Relaxed structures from a DFT study of C2H6 adsorbed on dried amorphous SiO2, with strained, exposed Si and 1.4 free OH per nm²

They can include metastable forms and reference structures, such as a clean host or a free molecule. Learned potentials proposed many of the starting structures, and made any amorphous part.

A slab (C2H14O58Si29), relaxed in r2SCAN+rVV10 with the first 34 atoms held:
103
Lattice="12.0481 0 0 -0.1842 12.0409 0 0 0 31" pbc="T T F"
H 6.495 8.504 5
H 1.397 2.37 5.221
H 5.891 4.253 5.189
H 11.44 11.547 5.236
O 0.269 11.591 5.618
O 0.771 2.226 5.933
O 8.161 3.645 6.092
H 10.633 4.226 6.212
Si 6.606 3.958 6.436
Si 6.571 8.685 6.449
Si 0.771 0.764 6.654
O 7.192 10.182 6.744
H 2.94 4.14 6.884
Si 9.444 3.98 7.027
O 5.941 2.668 7.147
O 7.549 7.546 7.092
O 5.076 8.57 7.086
O 2.237 0.405 7.21
O 6.488 5.182 7.481
O 9.145 0.083 7.704
O 11.695 0.874 7.784
O 9.067 5.368 7.81
O 3.884 10.753 7.875
O 9.703 2.679 7.951
Si 7.654 6.183 7.968
Si 7.948 10.878 8
Si 3.326 0.06 8.346
Si 10.2 1.178 8.301
Si 4.285 9.267 8.312
O 8.806 9.659 8.647
O 2.967 8.441 8.835
O 6.863 11.426 9.101
O 5.329 9.28 9.562
O 2.308 11.819 9.685
Si 2.978 4.293 8.353
O 3.069 5.885 8.521
Si 5.34 2.506 8.634
O 4.484 1.142 8.651
O 4.332 3.697 9.006
O 1.742 3.636 9.198
O 6.588 2.648 9.65
O 7.401 6.397 9.556
Si 2.858 7.041 9.6
O 10.463 1.073 9.869
O 1.394 6.801 10.258
Si 9.108 9.526 10.279
O 9.168 3.246 10.534
O 4.087 7.123 10.667
O 10.523 10.166 10.731
Si 7.069 11.624 10.682
Si 7.734 2.517 10.756
Si 1.363 3.321 10.755
O 9.014 7.995 10.786
O 8.116 0.939 10.851
Si 10.451 2.297 10.918
O 11.805 3.157 10.871
Si 7.744 7.002 11.02
Si 5.051 8.416 10.953
O 7.95 10.336 11.084
Si 2.029 0.294 11.161
O 2.09 1.936 11.227
O 6.447 7.849 11.522
O 0.312 11.914 11.496
O 5.792 11.93 11.644
O 1.761 4.635 11.662
Si 1.19 6.177 11.744
O 4.321 9.387 12.012
Si 11.335 10.762 12.012
O 7.228 2.97 12.195
O 8.082 5.889 12.153
O 10.209 1.602 12.336
O 11.731 6.131 12.338
O 2.824 11.637 12.253
H 3.97 5.061 12.527
O 0.224 9.561 12.566
O 1.938 7.314 12.663
H 5.641 5.095 13.018
Si 3.615 10.437 13.021
O 10.261 11.337 13.144
Si 9.332 0.525 13.23
Si 6.263 0.082 13.279
O 7.697 11.722 13.311
C 4.627 4.923 13.382
Si 1.205 8.581 13.413
H 4.556 3.876 13.686
Si 7.539 2.651 13.758
Si 8.289 5.7 13.775
Si 11.43 6.346 13.947
O 2.479 9.554 13.865
O 4.855 11.176 13.863
O 6.258 1.579 13.991
O 9.833 6.105 14.127
H 4.353 6.91 14.23
O 8.824 1.747 14.252
O 7.848 4.174 14.283
O 0.108 7.778 14.368
C 4.254 5.859 14.524
H 6.459 6.652 14.647
O 7.412 6.771 14.604
O 0.172 5.247 14.845
H 3.216 5.719 14.829
H 11.804 4.391 14.961
H 4.866 5.681 15.414

A slab (C2H14O58Si29), relaxed in r2SCAN+rVV10 with the first 34 atoms held:
103
Lattice="12.0481 0 0 -0.1842 12.0409 0 0 0 31" pbc="T T F"
H 6.495 8.504 5
H 1.397 2.37 5.221
H 5.891 4.253 5.189
H 11.44 11.547 5.236
O 0.269 11.591 5.618
O 0.771 2.226 5.933
O 8.161 3.645 6.092
H 10.633 4.226 6.212
Si 6.606 3.958 6.436
Si 6.571 8.685 6.449
Si 0.771 0.764 6.654
O 7.192 10.182 6.744
H 2.94 4.14 6.884
Si 9.444 3.98 7.027
O 5.941 2.668 7.147
O 7.549 7.546 7.092
O 5.076 8.57 7.086
O 2.237 0.405 7.21
O 6.488 5.182 7.481
O 9.145 0.083 7.704
O 11.695 0.874 7.784
O 9.067 5.368 7.81
O 3.884 10.753 7.875
O 9.703 2.679 7.951
Si 7.654 6.183 7.968
Si 7.948 10.878 8
Si 3.326 0.06 8.346
Si 10.2 1.178 8.301
Si 4.285 9.267 8.312
O 8.806 9.659 8.647
O 2.967 8.441 8.835
O 6.863 11.426 9.101
O 5.329 9.28 9.562
O 2.308 11.819 9.685
Si 2.979 4.297 8.354
O 3.077 5.889 8.521
Si 5.34 2.505 8.634
O 4.485 1.141 8.651
O 4.332 3.695 9.006
O 1.742 3.651 9.205
O 6.592 2.646 9.646
O 7.393 6.405 9.552
Si 2.866 7.041 9.606
O 10.464 1.077 9.869
O 1.412 6.791 10.278
Si 9.111 9.529 10.277
O 9.17 3.247 10.539
O 4.099 7.125 10.669
O 10.525 10.168 10.727
Si 7.07 11.625 10.682
Si 7.734 2.52 10.758
Si 1.372 3.326 10.763
O 9.015 7.998 10.785
O 8.115 0.941 10.858
Si 10.456 2.299 10.92
O 11.812 3.159 10.883
Si 7.74 7.009 11.013
Si 5.051 8.423 10.957
O 7.955 10.341 11.085
Si 2.028 0.295 11.16
O 2.097 1.934 11.215
O 6.458 7.874 11.526
O 0.311 11.916 11.492
O 5.792 11.927 11.644
O 1.787 4.625 11.684
Si 1.21 6.166 11.766
O 4.316 9.393 12.012
Si 11.337 10.763 12.009
O 8.074 5.899 12.145
O 7.22 2.977 12.192
O 10.209 1.598 12.334
O 11.743 6.112 12.346
O 2.823 11.642 12.256
O 0.224 9.562 12.563
O 1.942 7.311 12.687
Si 3.607 10.439 13.025
O 10.255 11.333 13.141
Si 9.33 0.525 13.228
Si 6.258 0.084 13.278
O 7.693 11.715 13.319
Si 1.198 8.581 13.42
H 3.016 2.312 13.742
H 0.493 2.55 13.655
Si 7.533 2.652 13.755
Si 8.262 5.69 13.765
Si 11.415 6.346 13.947
O 2.469 9.563 13.869
O 4.853 11.175 13.865
O 6.253 1.58 13.986
O 9.806 6.136 14.106
H 0.933 0.95 14.224
O 8.818 1.747 14.245
O 7.846 4.172 14.279
O 0.084 7.786 14.364
C 0.992 2.014 14.468
H 7.288 7.579 14.47
C 2.432 2.474 14.649
O 7.243 6.629 14.597
H 2.478 3.538 14.886
H 11.867 4.358 14.887
O 0.139 5.263 14.872
H 0.406 2.161 15.38
H 2.921 1.929 15.458

A slab (C2H14O58Si29), relaxed in r2SCAN+rVV10 with the first 34 atoms held:
103
Lattice="12.0481 0 0 -0.1842 12.0409 0 0 0 31" pbc="T T F"
H 6.495 8.504 5
H 1.397 2.37 5.221
H 5.891 4.253 5.189
H 11.44 11.547 5.236
O 0.269 11.591 5.618
O 0.771 2.226 5.933
O 8.161 3.645 6.092
H 10.633 4.226 6.212
Si 6.606 3.958 6.436
Si 6.571 8.685 6.449
Si 0.771 0.764 6.654
O 7.192 10.182 6.744
H 2.94 4.14 6.884
Si 9.444 3.98 7.027
O 5.941 2.668 7.147
O 7.549 7.546 7.092
O 5.076 8.57 7.086
O 2.237 0.405 7.21
O 6.488 5.182 7.481
O 9.145 0.083 7.704
O 11.695 0.874 7.784
O 9.067 5.368 7.81
O 3.884 10.753 7.875
O 9.703 2.679 7.951
Si 7.654 6.183 7.968
Si 7.948 10.878 8
Si 3.326 0.06 8.346
Si 10.2 1.178 8.301
Si 4.285 9.267 8.312
O 8.806 9.659 8.647
O 2.967 8.441 8.835
O 6.863 11.426 9.101
O 5.329 9.28 9.562
O 2.308 11.819 9.685
Si 2.977 4.293 8.353
O 3.065 5.885 8.522
Si 5.34 2.506 8.634
O 4.483 1.143 8.651
O 4.333 3.698 9.006
O 1.743 3.636 9.199
O 6.59 2.647 9.648
O 7.399 6.399 9.554
Si 2.859 7.041 9.602
O 10.462 1.074 9.869
O 1.4 6.801 10.268
Si 9.11 9.526 10.278
O 9.167 3.245 10.54
O 4.093 7.121 10.665
O 10.525 10.166 10.729
Si 7.07 11.623 10.682
Si 7.732 2.518 10.758
Si 1.364 3.32 10.757
O 9.016 7.995 10.784
O 8.114 0.94 10.857
Si 10.452 2.296 10.919
O 11.806 3.157 10.873
Si 7.745 7.003 11.018
Si 5.052 8.416 10.953
O 7.953 10.337 11.084
Si 2.029 0.292 11.162
O 2.091 1.934 11.229
O 6.451 7.854 11.522
O 0.313 11.913 11.496
O 5.792 11.924 11.644
O 1.77 4.63 11.666
Si 1.198 6.173 11.754
O 4.319 9.383 12.014
Si 11.337 10.76 12.012
O 8.081 5.886 12.146
O 7.216 2.973 12.193
O 10.213 1.598 12.336
O 11.738 6.123 12.347
O 2.826 11.635 12.253
O 0.225 9.559 12.565
O 1.942 7.31 12.676
H 3.829 5 12.847
H 5.559 5.107 13.035
Si 3.614 10.435 13.022
O 10.26 11.334 13.143
Si 9.332 0.522 13.228
Si 6.263 0.078 13.278
O 7.697 11.718 13.312
Si 1.204 8.58 13.418
C 4.61 5.334 13.527
H 4.51 6.422 13.6
Si 7.537 2.65 13.755
Si 8.288 5.7 13.768
O 2.478 9.555 13.867
O 4.855 11.173 13.863
O 6.258 1.575 13.988
Si 11.428 6.345 13.954
O 9.829 6.105 14.128
O 8.822 1.747 14.247
O 7.849 4.174 14.275
O 0.103 7.78 14.371
H 6.448 6.711 14.496
O 7.401 6.769 14.592
H 4.538 3.569 14.786
C 4.48 4.654 14.884
O 0.164 5.25 14.861
H 11.792 4.397 14.985
H 3.519 4.891 15.345
H 5.265 4.962 15.58
